Relaxed structures from a DFT study of HfCp(NMe2)3 adsorbed on bare TiN(111), ending in Ti

They can include metastable forms and reference structures, such as a clean host or a free molecule. Learned potentials proposed many of the starting structures, and made any amorphous part.

A slab (C11H23HfN60O19Ti76, net moment 7 μB), relaxed in rev-vdW-DF2 with the first 76 atoms held:
190
Lattice="13.0385 0 0 -6.5193 11.2917 0 0 0 32.0448" pbc="T T F"
O 1.715 0.198 5.007
O 6.863 0.792 5.007
O 12.009 1.387 5.007
O 4.118 1.981 5.007
O 9.264 2.576 5.007
O 1.373 3.169 5.007
O 6.519 3.764 5.007
O -1.373 4.358 5.007
O 3.774 4.953 5.007
O 8.921 5.547 5.007
O 1.029 6.142 5.007
O 6.177 6.735 5.007
O -1.715 7.329 5.007
O 3.431 7.924 5.007
O -4.46 8.518 5.007
O 0.686 9.113 5.007
O 5.833 9.707 5.007
O -2.059 10.301 5.007
O 3.088 10.895 5.007
Ti 3.431 0.397 5.958
Ti 8.578 0.99 5.958
Ti 0.686 1.585 5.958
Ti 5.833 2.179 5.958
Ti 10.979 2.773 5.958
Ti 3.088 3.368 5.958
Ti 8.234 3.962 5.958
Ti 0.344 4.556 5.958
Ti 5.49 5.15 5.958
Ti -2.401 5.745 5.958
Ti 2.745 6.339 5.958
Ti 7.892 6.934 5.958
Ti 0 7.527 5.958
Ti 5.147 8.122 5.958
Ti -2.745 8.716 5.958
Ti 2.401 9.311 5.958
Ti -5.49 9.905 5.958
Ti -0.344 10.5 5.958
Ti 4.804 11.094 5.958
N 0 0 7.18
N 5.147 0.595 7.18
N 10.293 1.189 7.18
N 2.401 1.782 7.18
N 7.549 2.377 7.18
N -0.344 2.971 7.18
N 4.804 3.566 7.18
N 9.951 4.16 7.18
N 2.059 4.755 7.18
N 7.205 5.348 7.18
N -0.686 5.943 7.18
N 4.46 6.537 7.18
N -3.431 7.132 7.18
N 1.715 7.726 7.18
N 6.863 8.321 7.18
N -1.029 8.915 7.18
N 4.118 9.508 7.18
N -3.774 10.103 7.18
N 1.373 10.697 7.18
Ti 1.715 0.198 8.401
Ti 6.863 0.792 8.401
Ti 12.009 1.387 8.401
Ti 4.118 1.981 8.401
Ti 9.264 2.576 8.401
Ti 1.373 3.169 8.401
Ti 6.519 3.764 8.401
Ti -1.373 4.358 8.401
Ti 3.774 4.953 8.401
Ti 8.921 5.547 8.401
Ti 1.029 6.142 8.401
Ti 6.177 6.735 8.401
Ti -1.715 7.329 8.401
Ti 3.431 7.924 8.401
Ti -4.46 8.518 8.401
Ti 0.686 9.113 8.401
Ti 5.833 9.707 8.401
Ti -2.059 10.301 8.401
Ti 3.088 10.895 8.401
N 3.43 0.398 9.633
N 8.577 0.99 9.639
N 0.683 1.586 9.639
N 5.834 2.184 9.634
N 10.98 2.775 9.638
N 3.087 3.37 9.639
N 8.234 3.963 9.637
N 0.343 4.558 9.637
N 5.489 5.153 9.639
N -2.402 5.747 9.638
N 2.746 6.34 9.639
N 7.893 6.935 9.639
N 0.002 7.527 9.636
N 5.146 8.121 9.639
N -2.744 8.717 9.638
N 2.404 9.312 9.639
N -5.497 9.905 9.634
N -0.342 10.499 9.634
N 4.803 11.094 9.638
Ti 0.001 0.001 10.884
Ti 5.155 0.604 10.86
Ti 10.295 1.19 10.874
Ti 2.4 1.786 10.875
Ti 7.546 2.387 10.878
Ti -0.343 2.978 10.879
Ti 4.808 3.567 10.883
Ti 9.948 4.161 10.879
Ti 2.054 4.759 10.88
Ti 7.205 5.353 10.876
Ti -0.686 5.946 10.877
Ti 4.461 6.539 10.886
Ti -3.425 7.143 10.883
Ti 1.721 7.723 10.879
Ti 6.859 8.321 10.88
Ti -1.017 8.902 10.875
Ti 4.119 9.51 10.881
Ti -3.799 10.098 10.855
Ti 1.366 10.694 10.885
N 1.7 0.199 12.108
N 6.867 0.798 12.092
N 12.011 1.389 12.11
N 4.119 1.996 12.103
N 9.264 2.575 12.104
N 1.368 3.174 12.106
N 6.518 3.764 12.111
N -1.375 4.359 12.109
N 3.77 4.954 12.112
N 8.918 5.543 12.107
N 1.023 6.15 12.116
N 6.175 6.731 12.116
N -1.708 7.328 12.111
N 3.434 7.928 12.115
N -4.47 8.52 12.108
N 0.688 9.11 12.105
N 5.843 9.708 12.121
N -2.053 10.29 12.056
N 3.092 10.895 12.103
Ti 3.44 0.383 13.191
Ti 8.586 0.986 13.193
Ti 0.677 1.597 13.214
Ti 5.819 2.127 13.225
Ti 10.977 2.772 13.22
Ti 3.074 3.386 13.209
Ti 8.224 3.946 13.215
Ti 0.337 4.565 13.219
Ti 5.49 5.131 13.219
Ti -2.407 5.742 13.203
Ti 2.738 6.347 13.222
Ti 7.894 6.925 13.204
Ti -0.01 7.542 13.209
Ti 5.158 8.121 13.222
Ti -2.728 8.765 13.219
Ti 2.4 9.315 13.207
Ti -5.46 9.899 13.22
Ti 4.811 11.094 13.219
Ti -0.372 10.51 13.28
C 5.107 0.609 14.917
C -3.042 10.168 15.027
C -1.632 9.526 15.069
H 0.421 10.525 15.08
C 3.654 0.353 15.244
H 5.491 1.589 15.31
C -0.682 10.649 15.441
H -1.514 8.587 15.634
H -3.832 9.71 15.642
H 3.197 0.828 16.116
H 2.298 8.344 16.249
H 2.399 10.091 16.554
H 6.944 2.994 16.819
H 9.236 2.016 16.961
C 2.27 9.111 17.053
H 5.591 2.146 17.605
H 0.763 6.952 17.63
Hf -0.094 10.726 17.637
C 6.668 2.38 17.7
H 3.157 8.955 17.698
N 7.469 1.163 17.773
N 1.022 9.051 17.803
H 9.482 0.54 17.936
C 8.89 1.462 17.856
H -2.078 8.711 17.95
H -3.595 9.624 18.11
C 0.803 7.747 18.401
H 6.791 3.006 18.605
C -2.603 9.457 18.573
H 9.112 2.087 18.742
N -1.841 10.695 18.665
H 3.008 0.683 18.961
H -0.14 7.729 18.966
H 1.62 7.486 19.101
C 3.975 0.414 19.432
H 4.578 1.329 19.522
H -2.767 8.999 19.568
H 3.753 0.059 20.457

A slab (C11H23HfN60O19Ti76, net moment 6.7 μB), relaxed in vdW-DF2 with the first 76 atoms held:
190
Lattice="13.3432 0 0 -6.6716 11.5556 0 0 0 32.7936" pbc="T T F"
O 1.756 0.203 5.124
O 7.023 0.811 5.124
O 12.289 1.419 5.124
O 4.214 2.027 5.124
O 9.48 2.636 5.124
O 1.405 3.243 5.124
O 6.671 3.852 5.124
O -1.405 4.46 5.124
O 3.862 5.069 5.124
O 9.13 5.676 5.124
O 1.054 6.285 5.124
O 6.321 6.893 5.124
O -1.756 7.5 5.124
O 3.511 8.109 5.124
O -4.564 8.717 5.124
O 0.702 9.326 5.124
O 5.97 9.933 5.124
O -2.107 10.542 5.124
O 3.16 11.15 5.124
Ti 3.511 0.406 6.098
Ti 8.778 1.014 6.098
Ti 0.702 1.622 6.098
Ti 5.97 2.23 6.098
Ti 11.236 2.838 6.098
Ti 3.16 3.446 6.098
Ti 8.427 4.055 6.098
Ti 0.351 4.663 6.098
Ti 5.618 5.271 6.098
Ti -2.457 5.879 6.098
Ti 2.809 6.487 6.098
Ti 8.076 7.096 6.098
Ti 0 7.703 6.098
Ti 5.267 8.312 6.098
Ti -2.809 8.92 6.098
Ti 2.458 9.529 6.098
Ti -5.618 10.136 6.098
Ti -0.352 10.745 6.098
Ti 4.916 11.353 6.098
N 0 0 7.348
N 5.268 0.609 7.348
N 10.534 1.216 7.348
N 2.458 1.824 7.348
N 7.725 2.433 7.348
N -0.352 3.041 7.348
N 4.916 3.649 7.348
N 10.183 4.257 7.348
N 2.107 4.866 7.348
N 7.373 5.473 7.348
N -0.702 6.082 7.348
N 4.564 6.69 7.348
N -3.511 7.299 7.348
N 1.756 7.906 7.348
N 7.023 8.515 7.348
N -1.054 9.123 7.348
N 4.214 9.73 7.348
N -3.862 10.339 7.348
N 1.405 10.947 7.348
Ti 1.756 0.203 8.597
Ti 7.023 0.811 8.597
Ti 12.289 1.419 8.597
Ti 4.214 2.027 8.597
Ti 9.48 2.636 8.597
Ti 1.405 3.243 8.597
Ti 6.671 3.852 8.597
Ti -1.405 4.46 8.597
Ti 3.862 5.069 8.597
Ti 9.13 5.676 8.597
Ti 1.054 6.285 8.597
Ti 6.321 6.893 8.597
Ti -1.756 7.5 8.597
Ti 3.511 8.109 8.597
Ti -4.564 8.717 8.597
Ti 0.702 9.326 8.597
Ti 5.97 9.933 8.597
Ti -2.107 10.542 8.597
Ti 3.16 11.15 8.597
N 3.512 0.407 9.859
N 8.777 1.013 9.86
N 0.7 1.624 9.861
N 5.969 2.231 9.86
N 11.236 2.841 9.858
N 3.16 3.447 9.861
N 8.426 4.055 9.859
N 0.35 4.665 9.858
N 5.618 5.271 9.861
N -2.458 5.883 9.86
N 2.811 6.488 9.859
N 8.078 7.096 9.861
N 0 7.706 9.86
N 5.268 8.31 9.86
N -2.808 8.922 9.863
N 2.46 9.53 9.86
N -5.621 10.136 9.858
N -0.351 10.745 9.859
N 4.916 11.354 9.858
Ti 0.002 0.003 11.133
Ti 5.276 0.616 11.123
Ti 10.537 1.218 11.121
Ti 2.456 1.825 11.126
Ti 7.72 2.442 11.131
Ti -0.353 3.05 11.128
Ti 4.921 3.644 11.137
Ti 10.179 4.259 11.13
Ti 2.102 4.871 11.127
Ti 7.375 5.477 11.126
Ti -0.704 6.086 11.125
Ti 4.567 6.69 11.137
Ti -3.504 7.314 11.139
Ti 1.763 7.904 11.125
Ti 7.021 8.513 11.128
Ti -1.043 9.113 11.135
Ti 4.218 9.733 11.129
Ti -3.886 10.332 11.113
Ti 1.396 10.944 11.136
N 1.738 0.204 12.4
N 7.027 0.816 12.381
N 12.288 1.423 12.386
N 4.215 2.038 12.403
N 9.481 2.637 12.383
N 1.398 3.249 12.383
N 6.671 3.851 12.391
N -1.409 4.463 12.389
N 3.86 5.07 12.389
N 9.127 5.675 12.391
N 1.05 6.291 12.392
N 6.319 6.886 12.397
N -1.747 7.503 12.402
N 3.516 8.111 12.391
N -4.573 8.721 12.399
N 0.706 9.321 12.385
N 5.973 9.934 12.395
N -2.098 10.536 12.355
N 3.165 11.149 12.378
Ti 3.508 0.394 13.519
Ti 8.795 1.01 13.495
Ti 0.679 1.641 13.515
Ti 5.965 2.183 13.546
Ti 11.232 2.838 13.53
Ti 3.141 3.477 13.51
Ti 8.415 4.036 13.523
Ti 0.344 4.67 13.528
Ti 5.619 5.248 13.527
Ti -2.462 5.878 13.511
Ti 2.805 6.495 13.531
Ti 8.076 7.087 13.51
Ti 0.007 7.703 13.506
Ti 5.277 8.308 13.53
Ti -2.789 8.972 13.546
Ti 2.461 9.53 13.505
Ti -5.62 10.126 13.514
Ti 4.919 11.355 13.527
Ti -0.358 10.748 13.606
C 5.242 0.602 15.311
C -3.067 10.406 15.426
C -1.667 9.762 15.462
H 0.383 10.761 15.475
C 3.779 0.337 15.596
H 5.612 1.567 15.709
C -0.697 10.89 15.822
H -1.555 8.834 16.023
H -3.853 9.957 16.031
H 3.284 0.839 16.422
H 2.289 8.326 17.041
H 2.483 10.076 17.145
H 7.287 3.058 17.278
H 9.48 1.878 17.541
C 2.258 9.179 17.733
H 5.83 2.351 17.988
C 6.908 2.483 18.134
Hf -0.167 10.994 18.083
N 7.592 1.178 18.246
C 9.047 1.356 18.405
H 0.554 7.192 18.439
N 0.936 9.289 18.387
H 9.545 0.39 18.504
H -2.33 8.996 18.464
H 3.064 9.053 18.47
H -3.784 10.001 18.517
H 7.05 3.088 19.041
C -2.825 9.802 19.017
C 0.592 8.057 19.116
N -1.982 11.012 19.056
H 3.078 0.846 19.209
H 9.274 1.946 19.304
H -0.38 8.158 19.601
C 4.003 0.566 19.735
H 4.647 1.445 19.785
H 1.335 7.839 19.894
H -3.041 9.429 20.028
H 3.729 0.293 20.764

A slab (C11H23HfN60O19Ti76), relaxed in rev-vdW-DF2 with the first 76 atoms held:
190
Lattice="13.0385 0 0 -6.5193 11.2917 0 0 0 32.0448" pbc="T T F"
O 1.715 0.198 5.007
O 6.863 0.792 5.007
O 12.009 1.387 5.007
O 4.118 1.981 5.007
O 9.264 2.576 5.007
O 1.373 3.169 5.007
O 6.519 3.764 5.007
O -1.373 4.358 5.007
O 3.774 4.953 5.007
O 8.921 5.547 5.007
O 1.029 6.142 5.007
O 6.177 6.735 5.007
O -1.715 7.329 5.007
O 3.431 7.924 5.007
O -4.46 8.518 5.007
O 0.686 9.113 5.007
O 5.833 9.707 5.007
O -2.059 10.301 5.007
O 3.088 10.895 5.007
Ti 3.431 0.397 5.958
Ti 8.578 0.99 5.958
Ti 0.686 1.585 5.958
Ti 5.833 2.179 5.958
Ti 10.979 2.773 5.958
Ti 3.088 3.368 5.958
Ti 8.234 3.962 5.958
Ti 0.344 4.556 5.958
Ti 5.49 5.15 5.958
Ti -2.401 5.745 5.958
Ti 2.745 6.339 5.958
Ti 7.892 6.934 5.958
Ti 0 7.527 5.958
Ti 5.147 8.122 5.958
Ti -2.745 8.716 5.958
Ti 2.401 9.311 5.958
Ti -5.49 9.905 5.958
Ti -0.344 10.5 5.958
Ti 4.804 11.094 5.958
N 0 0 7.18
N 5.147 0.595 7.18
N 10.293 1.189 7.18
N 2.401 1.782 7.18
N 7.549 2.377 7.18
N -0.344 2.971 7.18
N 4.804 3.566 7.18
N 9.951 4.16 7.18
N 2.059 4.755 7.18
N 7.205 5.348 7.18
N -0.686 5.943 7.18
N 4.46 6.537 7.18
N -3.431 7.132 7.18
N 1.715 7.726 7.18
N 6.863 8.321 7.18
N -1.029 8.915 7.18
N 4.118 9.508 7.18
N -3.774 10.103 7.18
N 1.373 10.697 7.18
Ti 1.715 0.198 8.401
Ti 6.863 0.792 8.401
Ti 12.009 1.387 8.401
Ti 4.118 1.981 8.401
Ti 9.264 2.576 8.401
Ti 1.373 3.169 8.401
Ti 6.519 3.764 8.401
Ti -1.373 4.358 8.401
Ti 3.774 4.953 8.401
Ti 8.921 5.547 8.401
Ti 1.029 6.142 8.401
Ti 6.177 6.735 8.401
Ti -1.715 7.329 8.401
Ti 3.431 7.924 8.401
Ti -4.46 8.518 8.401
Ti 0.686 9.113 8.401
Ti 5.833 9.707 8.401
Ti -2.059 10.301 8.401
Ti 3.088 10.895 8.401
N 3.427 0.395 9.637
N 8.579 0.996 9.637
N 0.683 1.586 9.64
N 5.829 2.182 9.638
N 10.982 2.783 9.638
N 3.088 3.368 9.639
N 8.235 3.967 9.643
N 0.343 4.56 9.638
N 5.494 5.147 9.643
N -2.404 5.747 9.64
N 2.747 6.339 9.639
N 7.892 6.933 9.642
N -0.001 7.531 9.64
N 5.149 8.118 9.639
N -2.749 8.715 9.642
N 2.402 9.309 9.637
N -5.489 9.902 9.636
N -0.345 10.498 9.636
N 4.806 11.095 9.64
Ti 5.147 0.597 10.875
Ti 10.312 1.209 10.857
Ti 2.398 1.778 10.881
Ti 7.529 2.389 10.869
Ti -0.341 2.978 10.884
Ti 4.796 3.566 10.882
Ti 9.948 4.174 10.885
Ti 2.057 4.753 10.877
Ti 7.209 5.346 10.893
Ti -0.693 5.957 10.871
Ti 4.471 6.527 10.877
Ti -3.427 7.128 10.889
Ti 1.715 7.731 10.875
Ti 6.858 8.32 10.887
Ti -1.036 8.925 10.868
Ti 4.122 9.506 10.864
Ti -3.781 10.106 10.883
Ti 1.37 10.696 10.858
Ti 6.522 11.284 10.879
N 3.103 10.901 12.046
N 1.705 0.2 12.115
N 6.835 0.777 12.081
N 12.02 1.399 12.09
N 4.103 1.987 12.11
N 9.272 2.575 12.075
N 1.377 3.16 12.111
N 6.52 3.782 12.114
N -1.368 4.364 12.115
N 3.774 4.959 12.114
N 8.913 5.557 12.127
N 1.033 6.146 12.1
N 6.17 6.737 12.128
N -1.715 7.349 12.111
N 3.441 7.91 12.092
N -4.461 8.518 12.117
N 0.671 9.108 12.075
N 5.832 9.692 12.115
N -2.059 10.291 12.111
Ti 3.467 0.399 13.212
Ti 8.53 0.958 13.177
Ti 0.682 1.579 13.199
Ti 5.86 2.166 13.206
Ti 3.086 3.387 13.21
Ti 0.351 4.587 13.206
Ti 5.488 5.152 13.218
Ti 2.745 6.35 13.22
Ti 7.879 6.947 13.219
Ti -0.009 7.51 13.207
Ti 5.117 8.137 13.236
Ti -2.741 8.704 13.214
Ti 2.385 9.309 13.247
Ti -5.488 9.907 13.21
Ti -0.335 10.488 13.223
Ti 4.788 11.085 13.209
Ti 10.948 2.769 13.287
Ti 8.311 3.92 13.275
Ti -2.404 5.681 13.262
H 10.256 1.204 14.02
H 5.162 0.592 14.219
H 7.545 2.352 14.18
H -0.668 5.964 14.209
C 9.939 4.093 14.706
C 3.603 10.212 14.87
C 2.204 10.783 14.872
H 8.88 4.12 15.168
C 3.468 8.811 15.243
C 1.316 9.691 15.26
N 10.789 3.189 15.425
C 2.079 8.482 15.447
H 4.29 8.133 15.535
H 0.259 9.776 15.555
H -0.594 4.525 15.67
H 1.7 7.552 15.879
Hf 10.027 1.17 16.005
H 12.86 0.257 16.139
H 6.719 0.742 16.244
C -1.157 3.753 16.229
H -0.459 2.958 16.526
H 6.403 2.441 16.668
C 6.954 1.526 16.972
N 8.38 1.764 17.03
H -1.553 4.245 17.139
C 12.616 0.104 17.206
H 6.248 10.319 17.424
N 11.253 0.524 17.498
H 8.239 3.782 17.704
H 0.314 0.677 17.805
H 6.559 1.217 17.96
C 8.697 2.816 17.993
H 9.787 2.975 18.075
C 10.91 0.268 18.887
H 8.331 2.557 19.006
H 9.868 0.547 19.092
H 4.51 10.486 19.134
H 11.567 0.835 19.576

A slab (C11H23HfN60O19Ti76, net moment 0.4 μB), relaxed in vdW-DF2 with the first 76 atoms held:
190
Lattice="13.3432 0 0 -6.6716 11.5556 0 0 0 32.7936" pbc="T T F"
O 1.756 0.203 5.124
O 7.023 0.811 5.124
O 12.289 1.419 5.124
O 4.214 2.027 5.124
O 9.48 2.636 5.124
O 1.405 3.243 5.124
O 6.671 3.852 5.124
O -1.405 4.46 5.124
O 3.862 5.069 5.124
O 9.13 5.676 5.124
O 1.054 6.285 5.124
O 6.321 6.893 5.124
O -1.756 7.5 5.124
O 3.511 8.109 5.124
O -4.564 8.717 5.124
O 0.702 9.326 5.124
O 5.97 9.933 5.124
O -2.107 10.542 5.124
O 3.16 11.15 5.124
Ti 3.511 0.406 6.098
Ti 8.778 1.014 6.098
Ti 0.702 1.622 6.098
Ti 5.97 2.23 6.098
Ti 11.236 2.838 6.098
Ti 3.16 3.446 6.098
Ti 8.427 4.055 6.098
Ti 0.351 4.663 6.098
Ti 5.618 5.271 6.098
Ti -2.457 5.879 6.098
Ti 2.809 6.487 6.098
Ti 8.076 7.096 6.098
Ti 0 7.703 6.098
Ti 5.267 8.312 6.098
Ti -2.809 8.92 6.098
Ti 2.458 9.529 6.098
Ti -5.618 10.136 6.098
Ti -0.352 10.745 6.098
Ti 4.916 11.353 6.098
N 0 0 7.348
N 5.268 0.609 7.348
N 10.534 1.216 7.348
N 2.458 1.824 7.348
N 7.725 2.433 7.348
N -0.352 3.041 7.348
N 4.916 3.649 7.348
N 10.183 4.257 7.348
N 2.107 4.866 7.348
N 7.373 5.473 7.348
N -0.702 6.082 7.348
N 4.564 6.69 7.348
N -3.511 7.299 7.348
N 1.756 7.906 7.348
N 7.023 8.515 7.348
N -1.054 9.123 7.348
N 4.214 9.73 7.348
N -3.862 10.339 7.348
N 1.405 10.947 7.348
Ti 1.756 0.203 8.597
Ti 7.023 0.811 8.597
Ti 12.289 1.419 8.597
Ti 4.214 2.027 8.597
Ti 9.48 2.636 8.597
Ti 1.405 3.243 8.597
Ti 6.671 3.852 8.597
Ti -1.405 4.46 8.597
Ti 3.862 5.069 8.597
Ti 9.13 5.676 8.597
Ti 1.054 6.285 8.597
Ti 6.321 6.893 8.597
Ti -1.756 7.5 8.597
Ti 3.511 8.109 8.597
Ti -4.564 8.717 8.597
Ti 0.702 9.326 8.597
Ti 5.97 9.933 8.597
Ti -2.107 10.542 8.597
Ti 3.16 11.15 8.597
N 3.509 0.405 9.857
N 8.78 1.015 9.863
N 0.699 1.622 9.861
N 5.969 2.232 9.858
N 11.236 2.844 9.863
N 3.161 3.446 9.856
N 8.429 4.057 9.865
N 0.349 4.665 9.857
N 5.621 5.269 9.863
N -2.462 5.879 9.861
N 2.809 6.491 9.859
N 8.075 7.094 9.862
N 0.002 7.707 9.861
N 5.265 8.313 9.863
N -2.81 8.919 9.862
N 2.459 9.527 9.866
N -5.618 10.136 9.856
N -0.348 10.744 9.86
N 4.915 11.353 9.868
Ti 5.273 0.613 11.123
Ti 10.557 1.241 11.114
Ti 2.455 1.821 11.129
Ti 7.707 2.442 11.115
Ti -0.352 3.047 11.135
Ti 4.908 3.646 11.13
Ti 10.181 4.269 11.142
Ti 2.104 4.863 11.115
Ti 7.38 5.468 11.143
Ti -0.712 6.096 11.114
Ti 4.574 6.681 11.12
Ti -3.507 7.293 11.135
Ti 1.758 7.923 11.147
Ti 7.016 8.519 11.133
Ti -1.056 9.134 11.116
Ti 4.21 9.73 11.142
Ti -3.868 10.344 11.13
Ti 1.407 10.939 11.131
Ti 6.673 11.547 11.128
N 3.177 11.15 12.347
N 1.745 0.205 12.391
N 6.999 0.795 12.371
N 12.299 1.438 12.373
N 4.197 2.032 12.387
N 9.489 2.634 12.359
N 1.411 3.233 12.383
N 6.671 3.867 12.387
N -1.401 4.471 12.398
N 3.865 5.069 12.383
N 9.122 5.686 12.412
N 1.058 6.289 12.369
N 6.318 6.889 12.398
N -1.757 7.522 12.381
N 3.518 8.099 12.398
N -4.567 8.719 12.39
N 0.695 9.322 12.382
N 5.965 9.922 12.409
N -2.114 10.534 12.385
Ti 3.539 0.412 13.519
Ti 8.733 0.978 13.496
Ti 0.7 1.619 13.498
Ti 5.99 2.222 13.511
Ti 3.157 3.465 13.512
Ti 0.372 4.693 13.498
Ti 5.618 5.265 13.519
Ti 2.817 6.474 13.507
Ti 8.063 7.115 13.519
Ti -0.025 7.678 13.497
Ti 5.263 8.295 13.533
Ti -2.811 8.899 13.517
Ti -5.612 10.141 13.514
Ti -0.38 10.723 13.512
Ti 4.919 11.352 13.536
Ti 11.214 2.853 13.617
Ti 8.499 4.014 13.584
Ti -2.469 5.819 13.579
Ti 2.438 9.522 13.647
H 10.507 1.283 14.377
H 5.279 0.605 14.512
H 7.71 2.409 14.469
H -0.673 6.095 14.487
C 10.17 4.236 15.038
C 3.74 10.537 15.245
C 2.334 11.104 15.272
H 9.131 4.301 15.501
C 3.63 9.18 15.744
N 11.021 3.33 15.792
C 1.485 10.045 15.804
H 4.46 8.518 15.989
H -0.713 4.719 16.121
C 2.268 8.879 16.059
H 0.44 10.133 16.083
Hf 10.207 1.321 16.416
H 1.906 7.958 16.496
H 13.094 0.303 16.605
H 6.947 0.819 16.737
C -1.267 3.941 16.654
H -0.567 3.17 16.98
H 6.537 2.504 17.087
C 7.131 1.641 17.425
N 8.562 1.969 17.479
H -1.72 4.409 17.537
C 12.842 0.214 17.664
N 11.474 0.7 17.928
H 6.28 10.711 17.945
H 8.28 4.005 18.072
H 0.239 0.792 18.238
H 6.758 1.35 18.418
C 8.794 3.094 18.412
H 9.859 3.325 18.502
C 11.143 0.558 19.357
H 8.424 2.853 19.418
H 10.121 0.881 19.552
H 4.565 11.066 19.678
H 11.825 1.154 19.982
